Relaxed structures: Pnma LaRhO3(110) on P42/mnm SnO2(101)

1 cell of LaRhO3(110) on 2 of SnO2(101), with [001] along [10-1]; the film is strained by +4.0% and −2.4% in the plane and −1.2% along its normal. The learned potential PET-MAD placed the film on the substrate, for up to three pairs of terminations. DFT then relaxed up to 6 Å on each side of the interface, with the rest of the substrate held and the rest of the film rigid, and the same atoms of each slab alone.

The interface (20 La, 116 O, 20 Rh and 28 Sn atoms), relaxed in r2SCAN+rVV10:
184
Lattice="0 5.7317 0 -9.5039 0 0 0 0 53.76" pbc="T T F"
O -8.627 0.989 6.524
O -3.876 0.989 6.524
O -8.009 3.851 6.522
O -3.257 3.851 6.522
Sn -7.309 2.227 7.396
Sn -2.557 2.227 7.396
Sn -9.322 5.092 7.396
Sn -4.57 5.092 7.396
O -6.218 0.513 8.094
O -1.466 0.513 8.094
O -5.663 3.379 8.096
O -0.911 3.379 8.096
O -8.049 2.027 9.277
O -3.297 2.027 9.277
O -8.584 4.892 9.278
O -3.832 4.892 9.278
Sn -7.097 0.357 10.003
Sn -2.345 0.357 10.003
Sn -4.784 3.222 10.004
Sn -0.032 3.222 10.004
O -5.679 1.568 10.824
O -0.927 1.568 10.824
O -6.204 4.433 10.822
O -1.452 4.433 10.822
O -8.052 0.232 11.851
O -3.3 0.232 11.851
O -8.58 3.098 11.851
O -3.828 3.098 11.851
Sn -4.752 1.436 12.663
Sn 0 1.436 12.663
Sn -7.128 4.302 12.663
Sn -2.376 4.302 12.663
O -6.204 2.64 13.475
O -1.452 2.64 13.475
O -5.676 5.506 13.475
O -0.923 5.506 13.475
O -8.58 1.306 14.508
O -3.828 1.306 14.508
O -8.052 4.172 14.508
O -3.3 4.172 14.508
Sn -7.128 2.51 15.32
Sn -2.376 2.51 15.32
Sn -4.752 5.376 15.32
Sn 0 5.376 15.32
O -6.204 0.848 16.133
O -1.452 0.848 16.133
O -5.676 3.714 16.133
O -0.923 3.714 16.133
O -8.052 2.38 17.165
O -3.3 2.38 17.165
O -8.58 5.246 17.165
O -3.828 5.246 17.165
Sn -7.128 0.718 17.977
Sn -2.376 0.718 17.977
Sn -4.752 3.584 17.977
Sn 0 3.584 17.977
O -5.676 1.922 18.79
O -0.923 1.922 18.79
O -6.204 4.788 18.79
O -1.452 4.788 18.79
O -8.079 0.564 19.777
O -3.3 0.568 19.835
O -8.581 3.467 19.812
O -3.822 3.451 19.851
Sn -0.017 1.831 20.593
Sn -7.1 4.657 20.596
Sn -4.727 1.792 20.663
Sn -2.392 4.629 20.685
O -5.636 0.116 21.414
O -0.986 0.18 21.389
O -6.168 3.015 21.445
O -1.434 3.028 21.563
O -8.409 1.54 22.257
O -7.996 4.549 22.419
O -3.734 1.585 22.529
O -3.226 4.559 22.708
Sn -9.444 5.729 23.073
Sn -7.152 2.828 23.288
Sn -4.884 5.696 23.298
Sn -2.403 2.808 23.517
O -6.06 1.328 24.126
O -0.89 1.478 24.128
O -5.674 4.08 24.108
O -0.753 4.255 24.156
Rh -9.043 2.813 25.142
O -3.21 2.15 25.357
O -8.676 1.081 26.14
La -1.458 0.046 26.157
La -5.603 2.773 26.151
O -7.823 3.871 26.351
O -3.544 4.607 26.544
O -5.803 0.356 26.599
O -1.04 3.414 26.557
Rh -2.76 2.973 27.3
Rh -7.503 5.637 27.274
O -1.904 1.168 28.1
O -4.479 2.33 28.288
La -9.184 2.821 28.35
O -9.148 5.207 28.501
O -7.255 1.511 28.56
O -6.428 4.489 28.619
La -4.348 5.643 28.588
O -2.233 3.982 28.977
Rh -5.985 2.767 29.579
Rh -1.272 5.667 29.619
O -0.317 1.623 30.327
La -7.743 5.683 30.509
O -2.928 0.482 30.63
O -4.74 3.929 30.721
O -5.679 1.057 30.75
O -7.521 3.349 30.835
La -2.654 2.813 30.993
O -0.608 4.475 31.192
Rh -9.147 2.759 31.886
Rh -4.396 5.624 31.886
O -8.184 1.037 32.58
La -6.141 2.7 32.778
O -1.267 2.166 32.935
O -4.048 1.589 33.044
O -3.111 4.46 33.023
O -5.887 5.026 33.118
La -1.018 5.574 33.283
O -8.463 3.908 33.478
Rh -2.755 2.759 34.172
Rh -7.507 5.624 34.174
O -6.545 1.605 34.87
La -4.49 5.674 35.064
O -9.126 0.487 35.23
O -2.4 1.057 35.326
O -1.461 3.929 35.296
O -4.242 3.349 35.411
La -8.878 2.813 35.568
O -6.833 4.475 35.767
Rh -5.867 2.759 36.461
Rh -1.116 5.624 36.461
O -4.904 1.037 37.155
La -2.861 2.7 37.353
O -7.492 2.166 37.51
O -0.769 1.589 37.619
O -9.335 4.46 37.598
O -2.607 5.026 37.693
La -7.242 5.574 37.858
O -5.183 3.908 38.053
Rh -8.979 2.759 38.748
Rh -4.228 5.624 38.749
O -3.265 1.605 39.445
La -1.21 5.674 39.639
O -5.847 0.487 39.806
O -8.624 1.057 39.901
O -7.685 3.929 39.871
O -0.962 3.349 39.986
La -5.598 2.813 40.144
O -3.553 4.475 40.342
Rh -2.588 2.759 41.036
Rh -7.341 5.624 41.036
O -1.625 1.037 41.73
La -9.085 2.7 41.928
O -4.212 2.166 42.086
O -6.993 1.589 42.194
O -6.056 4.46 42.173
O -8.832 5.026 42.268
La -3.963 5.574 42.433
O -1.929 3.895 42.64
Rh -5.732 2.778 43.315
Rh -0.959 5.6 43.321
O -9.444 1.575 44.016
La -7.46 0.009 44.202
O -5.378 1.084 44.423
O -4.471 3.862 44.429
O -2.559 0.361 44.472
O -7.106 3.442 44.671
La -2.324 2.757 44.767
O -0.389 4.475 44.966
Rh -8.831 2.795 45.645
Rh -4.212 5.559 45.619
O -7.551 1.398 46.37
La -5.453 2.744 46.456
O -3.596 1.398 46.632
O -0.932 2.128 46.59
O -3.142 4.232 46.626
La -1.393 5.674 46.809
O -5.547 5.21 47.071
O -8.527 3.967 47.221
Rh -7.41 5.395 47.2

The strained slab of Pnma LaRhO3(110) alone (20 La, 60 O and 20 Rh atoms), relaxed in r2SCAN+rVV10:
100
Lattice="0 5.7317 0 -9.5039 0 0 0 0 34.56" pbc="T T F"
Rh -8.908 2.819 6.603
O -7.663 4.192 6.641
O -8.544 1 6.691
O -3.376 1.677 6.68
La -1.782 0.09 6.785
O -1.21 3.313 6.833
La -5.508 2.711 7.196
O -5.808 0.482 7.277
O -3.568 4.444 7.427
Rh -7.523 5.652 8.033
Rh -2.646 2.845 8.166
O -1.739 1.061 8.83
O -4.358 2.292 9.245
O -6.35 4.394 9.237
O -7.271 1.537 9.343
La -9.255 2.824 9.395
O -9.098 5.113 9.355
La -4.336 5.628 9.398
O -2.11 3.93 9.795
Rh -5.986 2.76 10.431
Rh -1.242 5.624 10.445
O -0.305 1.565 11.215
La -7.729 5.682 11.336
O -2.931 0.474 11.435
O -5.689 1.056 11.589
O -4.75 3.928 11.559
O -7.531 3.348 11.674
La -2.664 2.813 11.832
O -0.619 4.475 12.03
Rh -9.157 2.759 12.724
Rh -4.406 5.624 12.724
O -8.194 1.037 13.418
La -6.151 2.7 13.617
O -1.278 2.166 13.774
O -4.058 1.589 13.882
O -3.121 4.46 13.861
O -5.897 5.026 13.956
La -1.028 5.574 14.121
O -8.473 3.908 14.316
Rh -2.765 2.759 15.011
Rh -7.517 5.623 15.012
O -6.555 1.605 15.708
La -4.5 5.674 15.902
O -9.136 0.487 16.069
O -1.471 3.928 16.135
O -2.41 1.056 16.164
O -4.252 3.348 16.249
La -8.888 2.813 16.407
O -6.843 4.475 16.605
Rh -5.877 2.759 17.299
Rh -1.126 5.624 17.3
O -4.914 1.037 17.993
La -2.871 2.7 18.192
O -7.502 2.166 18.349
O -9.345 4.46 18.436
O -0.779 1.589 18.457
O -2.617 5.026 18.531
La -7.252 5.574 18.696
O -5.194 3.908 18.891
Rh -8.989 2.759 19.586
Rh -4.238 5.623 19.587
O -3.276 1.605 20.283
La -1.221 5.674 20.478
O -5.857 0.487 20.644
O -8.634 1.056 20.739
O -7.695 3.928 20.71
O -0.972 3.348 20.824
La -5.609 2.813 20.982
O -3.563 4.475 21.18
Rh -2.598 2.759 21.875
Rh -7.351 5.624 21.875
O -1.635 1.037 22.569
La -9.096 2.7 22.767
O -4.223 2.166 22.924
O -7.003 1.589 23.033
O -6.066 4.46 23.011
O -8.842 5.026 23.107
La -3.973 5.574 23.271
O -1.939 3.894 23.478
Rh -5.742 2.778 24.153
Rh -0.969 5.599 24.159
O -9.454 1.575 24.855
La -7.47 0.009 25.04
O -2.569 0.36 25.311
O -5.388 1.084 25.261
O -4.481 3.862 25.268
O -7.117 3.442 25.509
La -2.334 2.756 25.605
O -0.4 4.475 25.804
Rh -8.841 2.794 26.484
Rh -4.222 5.559 26.457
O -7.561 1.398 27.208
La -5.463 2.744 27.295
O -0.943 2.128 27.428
O -3.607 1.398 27.47
O -3.152 4.232 27.464
La -1.404 5.674 27.647
O -5.557 5.21 27.91
Rh -7.42 5.394 28.038
O -8.537 3.967 28.059
